Relaxed structures: I4/mcm Co2B(110) on I4/mcm Ni2B(110)

1 cell of Co2B(110) on 1 of Ni2B(110), with [1-11] along [1-1-1]; the film is strained by +0.2% and −1.1% in the plane and +0.5% along its normal. The learned potential PET-MAD placed the film on the substrate, for up to three pairs of terminations. DFT then relaxed up to 6 Å on each side of the interface, with the rest of the substrate held and the rest of the film rigid, and the same atoms of each slab alone.

The interface (16 B, 16 Co and 16 Ni atoms), relaxed in r2SCAN+rVV10:
48
Lattice="4.0638 0 0 -1.8986 3.593 0 0 0 40.32" pbc="T T F"
Ni 0.599 2.091 6.885
Ni -1.412 3.301 6.886
Ni 2.576 0.899 7.822
B 0.541 0.9 8.485
B 1.624 2.696 8.486
Ni -0.408 2.697 9.089
Ni 3.577 0.296 10.222
Ni 1.57 1.504 10.22
Ni -0.408 2.695 11.396
B 0.541 0.898 11.964
B 1.624 2.695 11.964
Ni 2.573 0.898 12.532
Ni 0.596 2.09 13.704
Ni -1.412 3.3 13.704
Ni 2.574 0.897 14.87
B 0.542 0.898 15.436
B 1.624 2.693 15.436
Ni -0.408 2.694 16.004
Ni 3.575 0.293 17.165
Ni 1.573 1.5 17.165
Ni -0.407 2.692 18.346
B 0.541 0.895 18.896
B 1.625 2.693 18.896
Ni 2.573 0.896 19.507
Co 0.607 2.08 20.648
Co -1.422 3.303 20.648
Co 2.574 0.895 21.85
B 0.542 0.895 22.399
B 1.625 2.692 22.399
Co -0.407 2.691 23.002
Co 3.571 0.294 24.151
Co 1.577 1.496 24.151
Co -0.407 2.691 25.327
B 0.542 0.895 25.896
B 1.625 2.691 25.896
Co 2.574 0.895 26.466
Co 0.597 2.086 27.643
Co -1.411 3.296 27.643
Co 2.574 0.895 28.819
B 0.542 0.895 29.389
B 1.625 2.691 29.389
Co -0.407 2.691 29.959
Co 3.579 0.289 31.136
Co 1.57 1.5 31.136
Co -0.407 2.691 32.313
B 0.542 0.895 32.882
B 1.625 2.691 32.882
Co 2.574 0.895 33.452

The slab of I4/mcm Ni2B(110) alone (8 B and 16 Ni atoms), relaxed in r2SCAN+rVV10:
24
Lattice="4.0638 0 0 -1.8986 3.593 0 0 0 25.6" pbc="T T F"
Ni 0.599 2.091 6.55
Ni -1.412 3.301 6.55
Ni 2.576 0.899 7.487
B 0.541 0.9 8.149
B 1.624 2.696 8.15
Ni -0.408 2.697 8.754
Ni 3.577 0.296 9.886
Ni 1.57 1.504 9.884
Ni -0.408 2.695 11.06
B 0.541 0.898 11.628
B 1.624 2.695 11.628
Ni 2.573 0.898 12.196
Ni 0.596 2.09 13.368
Ni -1.412 3.3 13.368
Ni 2.575 0.897 14.534
B 0.551 0.908 15.108
B 1.62 2.682 15.108
Ni -0.411 2.697 15.7
Ni 3.565 0.301 16.811
Ni 1.565 1.506 16.864
Ni -0.345 2.657 18.085
B 0.507 0.802 18.549
B 1.693 2.77 18.55
Ni 2.528 0.926 19.083

The strained slab of I4/mcm Co2B(110) alone (8 B and 16 Co atoms), relaxed in r2SCAN+rVV10:
24
Lattice="4.0638 0 0 -1.8986 3.593 0 0 0 25.92" pbc="T T F"
Co 0.577 2.099 6.662
Co -1.391 3.285 6.662
Co 2.575 0.895 7.598
B 0.543 0.896 8.327
B 1.625 2.692 8.327
Co -0.407 2.692 8.903
Co 3.578 0.291 10.049
Co 1.572 1.5 10.049
Co -0.407 2.692 11.236
B 0.543 0.895 11.802
B 1.625 2.692 11.802
Co 2.575 0.895 12.372
Co 0.598 2.087 13.548
Co -1.411 3.297 13.548
Co 2.575 0.895 14.725
B 0.543 0.895 15.295
B 1.625 2.692 15.295
Co -0.407 2.692 15.865
Co 3.579 0.29 17.042
Co 1.57 1.501 17.042
Co -0.407 2.692 18.218
B 0.543 0.895 18.788
B 1.625 2.692 18.788
Co 2.575 0.895 19.358

The interface (16 B, 16 Co and 16 Ni atoms), relaxed in r2SCAN+rVV10:
48
Lattice="4.0638 0 0 -1.8986 3.593 0 0 0 40.32" pbc="T T F"
Ni -0.41 2.691 6.861
B 0.546 0.905 7.359
B 1.619 2.684 7.358
Ni 2.575 0.893 7.846
Ni 0.595 2.088 9.101
Ni -1.416 3.299 9.092
Ni 2.573 0.898 10.237
B 0.539 0.896 10.819
B 1.624 2.695 10.819
Ni -0.408 2.695 11.381
Ni 3.577 0.293 12.553
Ni 1.569 1.503 12.553
Ni -0.408 2.695 13.725
B 0.541 0.898 14.294
B 1.624 2.695 14.294
Ni 2.573 0.898 14.854
Ni 0.596 2.089 16.032
Ni -1.411 3.298 16.031
Ni 2.574 0.896 17.195
B 0.542 0.897 17.765
B 1.624 2.692 17.765
Ni -0.408 2.693 18.353
Ni 3.577 0.291 19.499
Ni 1.571 1.5 19.498
Co -0.407 2.691 20.712
B 0.542 0.895 21.229
B 1.625 2.691 21.229
Co 2.574 0.894 21.845
Co 0.593 2.088 22.985
Co -1.407 3.293 22.985
Co 2.574 0.894 24.166
B 0.542 0.894 24.733
B 1.625 2.69 24.733
Co -0.407 2.69 25.307
Co 3.579 0.288 26.477
Co 1.57 1.499 26.477
Co -0.407 2.69 27.654
B 0.542 0.894 28.223
B 1.625 2.69 28.223
Co 2.574 0.894 28.793
Co 0.597 2.085 29.97
Co -1.411 3.295 29.97
Co 2.574 0.894 31.147
B 0.542 0.894 31.717
B 1.625 2.69 31.717
Co -0.407 2.69 32.286
Co 3.579 0.288 33.463
Co 1.57 1.499 33.463

The slab of I4/mcm Ni2B(110) alone (8 B and 16 Ni atoms), relaxed in r2SCAN+rVV10:
24
Lattice="4.0638 0 0 -1.8986 3.593 0 0 0 25.6" pbc="T T F"
Ni -0.41 2.691 6.549
B 0.546 0.905 7.047
B 1.619 2.684 7.046
Ni 2.575 0.893 7.534
Ni 0.595 2.088 8.788
Ni -1.416 3.299 8.78
Ni 2.573 0.898 9.925
B 0.539 0.896 10.506
B 1.624 2.695 10.506
Ni -0.408 2.695 11.069
Ni 3.577 0.293 12.241
Ni 1.569 1.503 12.241
Ni -0.408 2.695 13.413
B 0.541 0.898 13.981
B 1.624 2.695 13.981
Ni 2.573 0.898 14.535
Ni 0.593 2.091 15.725
Ni -1.409 3.297 15.725
Ni 2.573 0.898 16.861
B 0.541 0.898 17.451
B 1.624 2.694 17.451
Ni -0.408 2.694 18.134
Ni 3.588 0.286 19.06
Ni 1.559 1.509 19.06

The strained slab of I4/mcm Co2B(110) alone (8 B and 16 Co atoms), relaxed in r2SCAN+rVV10:
24
Lattice="4.0638 0 0 -1.8986 3.593 0 0 0 25.92" pbc="T T F"
Co -0.413 2.677 6.629
B 0.543 0.889 7.154
B 1.624 2.687 7.153
Co 2.572 0.887 7.682
Co 0.598 2.083 8.888
Co -1.41 3.294 8.888
Co 2.578 0.897 10.035
B 0.545 0.895 10.631
B 1.628 2.691 10.631
Co -0.403 2.694 11.203
Co 3.58 0.288 12.372
Co 1.571 1.498 12.372
Co -0.406 2.689 13.548
B 0.544 0.893 14.118
B 1.626 2.689 14.118
Co 2.576 0.893 14.688
Co 0.599 2.084 15.865
Co -1.41 3.295 15.865
Co 2.576 0.893 17.042
B 0.544 0.893 17.611
B 1.626 2.689 17.611
Co -0.406 2.689 18.181
Co 3.58 0.288 19.358
Co 1.571 1.498 19.358

The interface (16 B, 16 Co and 16 Ni atoms), relaxed in r2SCAN+rVV10:
48
Lattice="4.0638 0 0 -1.8986 3.593 0 0 0 40.32" pbc="T T F"
Ni 0.599 2.091 6.883
Ni -1.412 3.301 6.883
Ni 2.576 0.899 7.82
B 0.541 0.9 8.482
B 1.624 2.696 8.483
Ni -0.408 2.697 9.087
Ni 3.577 0.296 10.22
Ni 1.57 1.504 10.218
Ni -0.408 2.695 11.393
B 0.541 0.898 11.962
B 1.624 2.695 11.962
Ni 2.573 0.898 12.53
Ni 0.596 2.09 13.702
Ni -1.412 3.3 13.702
Ni 2.579 0.892 14.875
B 0.542 0.888 15.436
B 1.631 2.695 15.436
Ni -0.399 2.687 16.005
Ni 3.594 0.279 17.2
Ni 1.593 1.485 17.152
Ni -0.428 2.701 18.351
B 0.575 0.922 18.874
B 1.613 2.647 18.874
Ni 2.615 0.868 19.563
Co 0.654 2.049 20.596
B 1.573 0.227 21.227
B 2.694 2.087 21.227
Co 3.635 0.252 21.825
Co 1.649 1.449 22.954
Co -0.348 2.652 22.969
Co 3.634 0.252 24.134
B 1.604 0.261 24.706
B 2.678 2.042 24.706
Co 0.647 2.051 25.292
Co 2.624 0.86 26.452
Co -1.329 3.243 26.452
Co 0.648 2.051 27.629
B 1.597 0.255 28.198
B 2.68 2.051 28.198
Co 3.629 0.255 28.768
Co 1.652 1.446 29.945
Co -0.357 2.657 29.945
Co 3.629 0.255 31.122
B 1.597 0.255 31.692
B 2.68 2.051 31.692
Co 0.648 2.051 32.261
Co 2.624 0.86 33.438
Co -1.329 3.243 33.438
